Relaxed structures from a DFT study of Si substituting for Sc at the Σ3 (112)[1-10] symmetric tilt grain boundary in L12 Al3Sc

They can include metastable forms and reference structures, such as a clean host or a free molecule. Learned potentials proposed many of the starting structures, and made any amorphous part.

A periodic cell (Al180Sc59Si), relaxed in r2SCAN with the first 40 atoms held:
240
Lattice="11.5587 7.0782 0 -11.5587 7.0782 0 0 0 25.6101" pbc="T T T"
Sc 0 2.244 0.125
Sc 0 9.322 0.125
Al -7.167 4.613 0.354
Al -4.392 4.613 0.354
Al 4.392 4.613 0.354
Al 7.167 4.613 0.354
Al -1.486 4.699 0.416
Al 1.485 4.699 0.416
Al -1.486 11.777 0.416
Al 1.485 11.777 0.416
Sc -2.957 2.21 0.86
Sc 2.957 2.21 0.86
Al -5.78 9.195 0.866
Al 5.779 9.195 0.866
Sc -2.957 9.288 0.86
Sc 2.957 9.288 0.86
Al -10.169 7.025 1.826
Al -1.39 7.025 1.826
Al 1.39 7.025 1.826
Al 10.169 7.025 1.826
Al -7.186 6.944 1.862
Al -4.374 6.944 1.862
Al 4.373 6.943 1.862
Al 7.185 6.943 1.862
Al -5.78 4.835 23.697
Sc -2.883 4.805 23.654
Sc 2.883 4.805 23.654
Al 5.779 4.835 23.697
Sc -2.883 11.883 23.654
Sc 2.883 11.883 23.654
Al 0 4.733 23.753
Al 0 11.811 23.753
Al -9.997 7.127 24.718
Al -1.562 7.127 24.718
Al 1.562 7.127 24.718
Al 9.997 7.127 24.718
Al -7.208 7.172 24.718
Al -4.351 7.172 24.718
Al 4.351 7.172 24.718
Al 7.208 7.172 24.718
Al -2.899 4.57 2.746
Al 2.902 4.57 2.746
Al -2.899 11.647 2.747
Al 2.902 11.647 2.747
Sc -5.779 4.561 2.78
Sc 0.001 4.614 2.78
Sc 5.78 4.561 2.78
Sc 0.002 11.694 2.78
Al -1.423 2.217 3.411
Al 1.423 2.219 3.413
Al -1.422 9.296 3.411
Al 1.423 9.297 3.412
Al -7.222 9.276 3.473
Al -4.335 9.278 3.475
Al 4.335 9.277 3.473
Al 7.224 9.277 3.474
Sc -8.673 6.962 4.359
Al -5.779 6.958 4.358
Sc -2.883 6.964 4.361
Al 0.001 6.98 4.352
Sc 2.885 6.962 4.359
Al 5.78 6.958 4.357
Sc 8.676 6.963 4.36
Al 0.001 14.056 4.354
Al -7.225 4.607 5.233
Al -4.331 4.607 5.232
Al -1.443 4.619 5.227
Al 1.446 4.617 5.225
Al 4.335 4.607 5.233
Al 7.229 4.608 5.231
Al -1.442 11.698 5.227
Al 1.446 11.696 5.227
Al -2.88 2.248 5.99
Al 2.884 2.25 5.992
Sc 0.001 2.252 5.98
Sc -5.777 9.31 6.002
Al -2.88 9.328 5.991
Sc 0 9.331 5.979
Al 2.882 9.329 5.991
Sc 5.779 9.311 6.001
Al -7.232 6.948 6.866
Al -4.327 6.948 6.866
Al 4.329 6.948 6.864
Al 7.234 6.948 6.865
Al -10.117 6.96 6.873
Al -1.438 6.963 6.872
Al 1.44 6.961 6.871
Al 10.122 6.962 6.873
Al -5.778 4.586 7.756
Sc -2.892 4.604 7.772
Al 0.002 4.613 7.754
Sc 2.895 4.604 7.769
Al 5.782 4.586 7.756
Sc -2.889 11.681 7.771
Al 0.002 11.692 7.757
Sc 2.894 11.682 7.774
Al -1.432 2.237 8.481
Al 1.437 2.239 8.482
Al -7.226 9.293 8.472
Al -4.327 9.291 8.477
Al -1.429 9.316 8.483
Al 1.432 9.317 8.483
Al 4.329 9.29 8.474
Al 7.227 9.293 8.473
Sc -5.783 6.944 9.346
Sc 5.784 6.944 9.343
Al -2.902 6.948 9.391
Al 2.905 6.947 9.389
Al -8.658 6.951 9.392
Sc 0.001 6.973 9.406
Al 8.661 6.95 9.39
Sc 0.002 14.059 9.416
Al -1.495 4.696 10.386
Al 1.498 4.695 10.381
Al -1.488 11.773 10.393
Al 1.492 11.773 10.393
Al -7.201 4.66 10.505
Al -4.36 4.661 10.499
Al 4.365 4.66 10.489
Al 7.205 4.662 10.503
Sc -2.887 2.274 10.845
Sc 2.888 2.276 10.849
Al -5.775 9.318 10.895
Sc -2.878 9.348 10.852
Sc 2.881 9.347 10.851
Al 5.776 9.317 10.893
Al 0.001 9.415 10.95
Al 0.001 2.337 10.962
Al -10.014 7.041 11.939
Al -7.218 6.99 11.928
Al -4.354 6.984 11.921
Al -1.552 7.027 11.917
Al 1.554 7.029 11.915
Al 4.356 6.984 11.92
Al 7.219 6.989 11.923
Al 10.015 7.04 11.938
Sc 0.004 4.819 12.952
Sc 0.002 11.93 12.962
Al -1.523 2.378 13.215
Al 1.52 2.375 13.223
Al -7.158 9.541 13.165
Al -4.387 9.538 13.161
Al -1.479 9.453 13.223
Al 1.483 9.452 13.224
Al 4.388 9.536 13.159
Al 7.16 9.547 13.161
Sc -2.969 4.873 13.648
Sc 2.97 4.87 13.647
Al -5.779 4.953 13.671
Al 5.781 4.952 13.671
Sc -2.958 11.941 13.663
Sc 2.961 11.937 13.665
Al -1.389 7.118 14.636
Al 1.39 7.116 14.636
Al -10.166 7.172 14.667
Al -7.184 7.212 14.67
Al -4.366 7.209 14.667
Al 4.369 7.208 14.666
Al 7.188 7.214 14.67
Al 10.178 7.176 14.666
Si -0.016 2.778 15.219
Al -2.84 2.471 15.548
Al 2.837 2.468 15.55
Sc 0 9.542 15.587
Sc -5.775 9.59 15.584
Al -2.896 9.584 15.554
Al 2.896 9.582 15.554
Sc 5.777 9.592 15.581
Al -1.395 4.801 16.217
Al 1.393 4.797 16.215
Al -1.42 11.948 16.212
Al 1.425 11.95 16.214
Al -7.221 4.869 16.272
Al -4.319 4.862 16.262
Al 4.32 4.862 16.263
Al 7.224 4.871 16.27
Al 0.003 0.189 17.071
Al 0.001 7.159 17.149
Sc -8.653 7.168 17.181
Al -5.773 7.192 17.156
Sc -2.883 7.183 17.159
Sc 2.884 7.182 17.16
Al 5.776 7.193 17.155
Sc 8.656 7.168 17.179
Al -1.382 2.472 17.913
Al 1.385 2.472 17.917
Al -7.241 9.537 18.024
Al -4.334 9.542 18.034
Al -1.446 9.539 18.025
Al 1.447 9.537 18.026
Al 4.334 9.543 18.032
Al 7.24 9.538 18.024
Sc -5.768 4.836 18.792
Al -2.869 4.812 18.788
Sc 0.001 4.85 18.824
Al 2.87 4.814 18.788
Sc 5.769 4.836 18.793
Al -2.88 11.898 18.791
Sc 0.002 11.91 18.774
Al 2.881 11.898 18.791
Al -10.122 7.201 19.649
Al 10.122 7.201 19.649
Al -7.228 7.203 19.667
Al -4.326 7.202 19.664
Al -1.443 7.196 19.671
Al 1.445 7.194 19.671
Al 4.327 7.201 19.663
Al 7.23 7.204 19.665
Al 0 2.47 20.534
Sc -2.893 2.469 20.564
Sc 2.893 2.468 20.565
Sc -2.892 9.548 20.568
Al 0 9.543 20.551
Sc 2.891 9.547 20.568
Al -5.779 9.564 20.553
Al 5.78 9.564 20.552
Al -1.438 4.83 21.288
Al 1.437 4.831 21.288
Al -7.226 4.857 21.276
Al -4.329 4.856 21.276
Al 4.331 4.856 21.277
Al 7.228 4.858 21.274
Al -1.431 11.917 21.28
Al 1.431 11.918 21.279
Sc -5.78 7.208 22.143
Sc 5.782 7.208 22.142
Sc 0 0.103 22.191
Al -8.657 7.202 22.186
Al -2.904 7.203 22.19
Sc 0.001 7.171 22.203
Al 2.905 7.203 22.191
Al 8.658 7.202 22.183
Al -1.489 2.384 23.169
Al 1.488 2.385 23.169
Al -1.494 9.462 23.176
Al 1.493 9.461 23.177
Al -7.202 9.494 23.285
Al -4.36 9.496 23.284
Al 4.359 9.495 23.285
Al 7.2 9.495 23.282

A periodic cell (Al180Sc59Si), relaxed in r2SCAN with the first 40 atoms held:
240
Lattice="11.5587 7.0782 0 -11.5587 7.0782 0 0 0 25.6101" pbc="T T T"
Sc 0 2.244 0.125
Sc 0 9.322 0.125
Al -7.167 4.613 0.354
Al -4.392 4.613 0.354
Al 4.392 4.613 0.354
Al 7.167 4.613 0.354
Al -1.486 4.699 0.416
Al 1.485 4.699 0.416
Al -1.486 11.777 0.416
Al 1.485 11.777 0.416
Sc -2.957 2.21 0.86
Sc 2.957 2.21 0.86
Al -5.78 9.195 0.866
Al 5.779 9.195 0.866
Sc -2.957 9.288 0.86
Sc 2.957 9.288 0.86
Al -10.169 7.025 1.826
Al -1.39 7.025 1.826
Al 1.39 7.025 1.826
Al 10.169 7.025 1.826
Al -7.186 6.944 1.862
Al -4.374 6.944 1.862
Al 4.373 6.943 1.862
Al 7.185 6.943 1.862
Al -5.78 4.835 23.697
Sc -2.883 4.805 23.654
Sc 2.883 4.805 23.654
Al 5.779 4.835 23.697
Sc -2.883 11.883 23.654
Sc 2.883 11.883 23.654
Al 0 4.733 23.753
Al 0 11.811 23.753
Al -9.997 7.127 24.718
Al -1.562 7.127 24.718
Al 1.562 7.127 24.718
Al 9.997 7.127 24.718
Al -7.208 7.172 24.718
Al -4.351 7.172 24.718
Al 4.351 7.172 24.718
Al 7.208 7.172 24.718
Al -2.899 4.573 2.748
Al 2.902 4.573 2.746
Al -2.899 11.651 2.747
Al 2.902 11.651 2.747
Sc -5.778 4.566 2.781
Sc 0.001 4.617 2.782
Sc 5.78 4.562 2.78
Sc 0.001 11.696 2.782
Al -1.423 2.221 3.412
Al 1.424 2.222 3.413
Al -1.422 9.298 3.412
Al 1.423 9.301 3.413
Al -7.222 9.279 3.475
Al -4.335 9.281 3.475
Al 4.336 9.281 3.472
Al 7.224 9.281 3.473
Sc -8.673 6.968 4.362
Al -5.779 6.964 4.362
Sc -2.883 6.969 4.363
Al 0 6.985 4.354
Sc 2.884 6.969 4.36
Al 5.78 6.965 4.356
Sc 8.678 6.969 4.361
Al 0.003 14.063 4.355
Al -7.223 4.616 5.236
Al -4.331 4.616 5.235
Al -1.444 4.625 5.229
Al 1.446 4.623 5.227
Al 4.334 4.614 5.232
Al 7.229 4.613 5.23
Al -1.441 11.703 5.228
Al 1.448 11.702 5.228
Al -2.879 2.258 5.991
Sc 0.003 2.261 5.982
Al 2.885 2.256 5.997
Sc -5.777 9.318 6.008
Al -2.881 9.333 5.996
Sc -0.001 9.338 5.982
Al 2.882 9.338 5.992
Sc 5.781 9.319 6.002
Al -10.114 6.972 6.877
Al -7.228 6.959 6.872
Al -4.327 6.959 6.871
Al -1.44 6.973 6.878
Al 1.439 6.972 6.874
Al 4.328 6.96 6.861
Al 7.233 6.959 6.861
Al 10.124 6.972 6.873
Al -5.777 4.599 7.764
Sc -2.892 4.616 7.775
Al 0.001 4.623 7.753
Sc 2.894 4.615 7.766
Al 5.782 4.596 7.76
Sc -2.89 11.694 7.765
Al 0.003 11.701 7.753
Sc 2.898 11.694 7.774
Al -1.427 2.25 8.486
Al 1.438 2.253 8.493
Al -7.228 9.306 8.489
Al -4.327 9.307 8.491
Al -1.434 9.33 8.492
Al 1.433 9.329 8.486
Al 4.329 9.304 8.474
Al 7.232 9.305 8.476
Sc 5.781 6.96 9.332
Al -8.649 6.966 9.399
Sc -5.778 6.964 9.359
Al -2.905 6.967 9.399
Sc -0.004 6.987 9.412
Al 2.902 6.961 9.386
Al 8.66 6.962 9.385
Sc 0.008 14.066 9.413
Al -1.493 4.702 10.381
Al 1.5 4.703 10.381
Al -1.495 11.782 10.378
Al 1.499 11.781 10.379
Al -7.196 4.679 10.511
Al -4.356 4.68 10.509
Al 4.362 4.675 10.469
Al 7.203 4.675 10.468
Sc -2.882 2.282 10.854
Sc 2.893 2.29 10.879
Al -5.778 9.337 10.939
Al 5.781 9.327 10.896
Sc -2.888 9.369 10.877
Sc 2.886 9.361 10.856
Al 0.006 2.351 10.958
Al -0.002 9.429 10.957
Al -9.988 7.036 11.928
Al -7.195 7.016 11.948
Al -4.36 7.015 11.945
Al -1.568 7.034 11.928
Al 1.552 7.041 11.913
Al 4.348 7 11.911
Al 7.215 7.001 11.908
Al 10.011 7.04 11.912
Sc 0.006 4.824 12.925
Sc 0 11.901 12.921
Al -1.483 2.376 13.226
Al 1.49 2.375 13.247
Al -1.486 9.452 13.244
Al 1.487 9.456 13.229
Al 4.392 9.537 13.169
Al 7.17 9.536 13.169
Al -7.136 9.594 13.243
Al -4.418 9.597 13.237
Sc 2.94 4.888 13.626
Al 5.779 4.98 13.638
Sc -2.938 11.968 13.624
Al -5.779 4.945 13.671
Sc -2.953 4.858 13.663
Sc 2.954 11.936 13.665
Al -10.186 7.117 14.636
Al -1.37 7.118 14.634
Al 1.399 7.126 14.633
Al 10.163 7.126 14.632
Al -7.212 7.191 14.678
Al -4.338 7.187 14.674
Al 4.371 7.199 14.665
Al 7.19 7.2 14.664
Si -5.767 9.261 15.448
Sc -0.003 2.446 15.591
Al -2.904 2.492 15.552
Al 2.957 2.486 15.556
Sc 0.003 9.524 15.591
Al -2.956 9.567 15.553
Al 2.904 9.57 15.555
Sc 5.779 9.576 15.591
Al -1.417 4.84 16.209
Al 1.444 4.837 16.194
Al 4.4 4.769 16.217
Al 7.156 4.769 16.215
Al -1.442 11.915 16.193
Al 1.42 11.918 16.211
Al -7.222 4.866 16.277
Al -4.334 4.868 16.275
Al -5.778 7.214 17.128
Al 5.78 7.161 17.147
Al -0.012 0.083 17.154
Sc -8.704 7.158 17.175
Sc -2.854 7.161 17.172
Al 0.012 7.161 17.155
Sc 2.891 7.167 17.157
Sc 8.667 7.168 17.154
Al -7.179 9.544 17.944
Al -4.379 9.545 17.947
Al -1.448 2.443 18.029
Al 1.451 2.438 18.028
Al -1.452 9.517 18.026
Al 1.447 9.52 18.031
Al 4.334 9.53 18.032
Al 7.223 9.53 18.033
Sc -5.779 4.834 18.803
Al -2.882 4.81 18.79
Sc 0.012 4.807 18.767
Al 2.897 4.802 18.777
Sc 5.778 4.852 18.82
Al -2.898 11.88 18.778
Sc -0.011 11.885 18.769
Al 2.881 11.889 18.792
Al -7.233 7.206 19.642
Al -4.327 7.208 19.641
Al -10.126 7.181 19.677
Al -1.434 7.182 19.675
Al 1.444 7.178 19.672
Al 4.327 7.195 19.658
Al 7.233 7.195 19.658
Al 10.113 7.18 19.671
Al -0.003 2.453 20.55
Al -5.78 9.565 20.525
Sc -2.898 2.464 20.567
Sc 2.888 2.462 20.567
Sc -2.888 9.541 20.566
Al 0.003 9.531 20.55
Sc 2.897 9.541 20.568
Al 5.779 9.558 20.556
Al -1.429 4.827 21.283
Al 1.432 4.829 21.28
Al 4.325 4.849 21.276
Al 7.234 4.849 21.274
Al -7.229 4.857 21.276
Al -4.329 4.856 21.274
Al -1.433 11.907 21.281
Al 1.428 11.907 21.283
Sc -5.779 7.211 22.117
Sc 5.78 7.198 22.135
Sc 0 0.095 22.213
Al -8.657 7.199 22.187
Al -2.902 7.2 22.186
Sc 0 7.173 22.213
Al 2.903 7.198 22.188
Al 8.655 7.199 22.188
Al -1.495 2.382 23.177
Al 1.491 2.381 23.177
Al -1.492 9.46 23.177
Al 1.494 9.46 23.177
Al -7.202 9.492 23.274
Al -4.359 9.494 23.271
Al 4.359 9.492 23.283
Al 7.198 9.494 23.282

A periodic cell (Al180Sc59Si), relaxed in r2SCAN with the first 40 atoms held:
240
Lattice="11.5587 7.0782 0 -11.5587 7.0782 0 0 0 25.6101" pbc="T T T"
Sc 0 2.244 0.125
Sc 0 9.322 0.125
Al -7.167 4.613 0.354
Al -4.392 4.613 0.354
Al 4.392 4.613 0.354
Al 7.167 4.613 0.354
Al -1.486 4.699 0.416
Al 1.485 4.699 0.416
Al -1.486 11.777 0.416
Al 1.485 11.777 0.416
Sc -2.957 2.21 0.86
Sc 2.957 2.21 0.86
Al -5.78 9.195 0.866
Al 5.779 9.195 0.866
Sc -2.957 9.288 0.86
Sc 2.957 9.288 0.86
Al -10.169 7.025 1.826
Al -1.39 7.025 1.826
Al 1.39 7.025 1.826
Al 10.169 7.025 1.826
Al -7.186 6.944 1.862
Al -4.374 6.944 1.862
Al 4.373 6.943 1.862
Al 7.185 6.943 1.862
Al -5.78 4.835 23.697
Sc -2.883 4.805 23.654
Sc 2.883 4.805 23.654
Al 5.779 4.835 23.697
Sc -2.883 11.883 23.654
Sc 2.883 11.883 23.654
Al 0 4.733 23.753
Al 0 11.811 23.753
Al -9.997 7.127 24.718
Al -1.562 7.127 24.718
Al 1.562 7.127 24.718
Al 9.997 7.127 24.718
Al -7.208 7.172 24.718
Al -4.351 7.172 24.718
Al 4.351 7.172 24.718
Al 7.208 7.172 24.718
Al -2.898 4.571 2.744
Al 2.905 4.571 2.748
Al 2.902 11.648 2.744
Al -2.902 11.651 2.748
Sc -5.778 4.56 2.78
Sc 0.003 4.616 2.778
Sc 5.78 4.573 2.8
Sc 0.001 11.694 2.779
Al -1.423 2.22 3.41
Al 1.423 2.22 3.409
Al -1.42 9.296 3.407
Al 1.424 9.299 3.411
Al -7.221 9.282 3.471
Al -4.335 9.282 3.472
Al 4.334 9.277 3.473
Al 7.227 9.278 3.474
Sc -8.671 6.966 4.356
Al -5.778 6.962 4.353
Sc -2.884 6.967 4.356
Al 0.002 6.981 4.353
Sc 2.883 6.966 4.355
Al 5.78 6.965 4.378
Sc 8.678 6.968 4.356
Al 0.002 14.059 4.353
Al -7.224 4.613 5.231
Al -4.328 4.612 5.229
Al -1.444 4.619 5.221
Al 1.447 4.623 5.223
Al -1.441 11.702 5.224
Al 1.449 11.696 5.22
Al 4.337 4.627 5.258
Al 7.227 4.627 5.256
Al -2.89 2.25 5.992
Sc -0.003 2.254 5.978
Al 2.887 2.254 5.987
Sc -5.777 9.317 5.997
Al -2.883 9.331 5.987
Sc 0.005 9.331 5.979
Al 2.894 9.329 5.994
Sc 5.781 9.328 5.985
Al -7.228 6.95 6.858
Al -10.12 6.961 6.864
Al -4.328 6.95 6.858
Al -1.434 6.961 6.866
Al 1.454 6.959 6.873
Al 4.38 6.95 6.945
Al 7.186 6.951 6.941
Al 10.109 6.96 6.872
Al 0 4.618 7.746
Al 0.005 11.696 7.746
Al -5.777 4.573 7.75
Sc -2.892 4.606 7.762
Sc 2.88 4.59 7.762
Al 5.784 4.658 7.826
Sc -2.873 11.669 7.758
Sc 2.896 11.685 7.761
Al -1.436 2.241 8.477
Al 1.432 2.237 8.475
Al 4.364 9.243 8.481
Al 7.193 9.24 8.482
Al -7.221 9.296 8.466
Al -4.334 9.298 8.468
Al -1.428 9.315 8.475
Al 1.44 9.322 8.478
Sc -5.779 6.932 9.33
Al -8.652 6.947 9.377
Al -2.905 6.947 9.378
Sc 0.003 6.981 9.399
Al 2.992 6.954 9.39
Al 8.571 6.953 9.386
Sc 0 14.058 9.398
Si 5.775 6.611 9.732
Al -1.495 4.7 10.36
Al 1.495 4.698 10.356
Al -1.491 11.776 10.352
Al 1.496 11.777 10.355
Al -7.193 4.642 10.487
Al -4.364 4.645 10.494
Al 4.338 4.634 10.586
Al 7.224 4.635 10.567
Sc -2.859 2.29 10.846
Sc 2.88 2.264 10.84
Al 5.778 9.162 10.818
Sc -2.877 9.343 10.84
Al 0.003 2.342 10.94
Al -5.778 9.29 10.891
Al -0.003 9.419 10.941
Sc 2.86 9.368 10.85
Al -9.998 7.024 11.906
Al -7.209 6.974 11.91
Al -4.347 6.975 11.909
Al -1.562 7.023 11.907
Al 1.555 7.032 11.896
Al 7.234 6.992 11.947
Al 10.004 7.029 11.892
Al 4.322 6.997 11.953
Sc 0.004 4.823 12.905
Sc -0.002 11.902 12.9
Al 4.401 9.533 13.131
Al 7.159 9.53 13.129
Al -1.477 2.368 13.217
Al 1.488 2.37 13.216
Al -1.484 9.448 13.216
Al 1.479 9.447 13.22
Al -7.169 9.533 13.153
Al -4.39 9.531 13.152
Sc -2.963 4.851 13.644
Al -5.78 4.96 13.649
Al 5.778 4.969 13.635
Sc 2.961 11.93 13.648
Sc 2.962 4.864 13.66
Sc -2.964 11.942 13.655
Al -10.173 7.119 14.62
Al -1.387 7.121 14.621
Al 1.393 7.125 14.623
Al 10.165 7.125 14.62
Al -7.183 7.207 14.659
Al -4.374 7.207 14.659
Al 4.37 7.213 14.687
Al 7.19 7.213 14.683
Al -2.901 2.498 15.543
Al 2.901 2.504 15.544
Al -2.902 9.582 15.543
Al 2.901 9.577 15.546
Sc 0.001 2.454 15.58
Sc -0.002 9.533 15.581
Sc -5.779 9.597 15.573
Sc 5.78 9.592 15.563
Al -1.425 4.849 16.208
Al 1.422 4.855 16.21
Al -1.423 11.933 16.21
Al 1.425 11.929 16.208
Al -7.224 4.871 16.267
Al -4.334 4.872 16.265
Al 4.332 4.875 16.276
Al 7.226 4.876 16.275
Al 0 0.091 17.151
Sc -8.675 7.186 17.156
Al -5.779 7.194 17.151
Sc -2.885 7.188 17.155
Al -0.002 7.169 17.152
Sc 2.88 7.187 17.166
Al 5.779 7.198 17.163
Sc 8.678 7.189 17.164
Al -1.447 2.456 18.023
Al 1.444 2.453 18.025
Al -7.226 9.543 18.028
Al -4.335 9.543 18.029
Al -1.447 9.533 18.023
Al 1.445 9.533 18.025
Al 4.332 9.546 18.027
Al 7.225 9.546 18.027
Sc -5.78 4.842 18.798
Al -2.883 4.823 18.789
Sc -0.001 4.819 18.779
Al 2.88 4.822 18.79
Sc 5.778 4.84 18.801
Al -2.882 11.9 18.789
Sc 0 11.898 18.778
Al 2.881 11.902 18.788
Al -10.12 7.188 19.671
Al -7.231 7.202 19.661
Al -4.328 7.202 19.66
Al -1.441 7.189 19.671
Al 1.438 7.188 19.674
Al 4.327 7.204 19.663
Al 7.231 7.204 19.663
Al 10.119 7.19 19.672
Sc -2.894 2.47 20.568
Al -0.001 2.46 20.551
Sc 2.892 2.469 20.566
Sc -2.895 9.546 20.566
Al -0.001 9.538 20.552
Sc 2.893 9.547 20.568
Al -5.78 9.565 20.553
Al 5.778 9.568 20.55
Al -1.433 4.834 21.283
Al 1.431 4.834 21.283
Al -7.228 4.859 21.276
Al -4.329 4.859 21.273
Al 4.328 4.859 21.276
Al 7.23 4.859 21.274
Al -1.432 11.912 21.283
Al 1.431 11.913 21.282
Sc -5.779 7.208 22.14
Sc 5.779 7.209 22.139
Sc -0.001 0.098 22.21
Al -8.656 7.203 22.189
Al -2.903 7.202 22.188
Sc 0 7.175 22.21
Al 2.902 7.203 22.189
Al 8.655 7.203 22.189
Al -1.495 2.383 23.179
Al 1.493 2.384 23.177
Al -1.494 9.462 23.177
Al 1.493 9.461 23.179
Al -7.201 9.494 23.286
Al -4.36 9.496 23.284
Al 4.358 9.495 23.289
Al 7.197 9.496 23.288
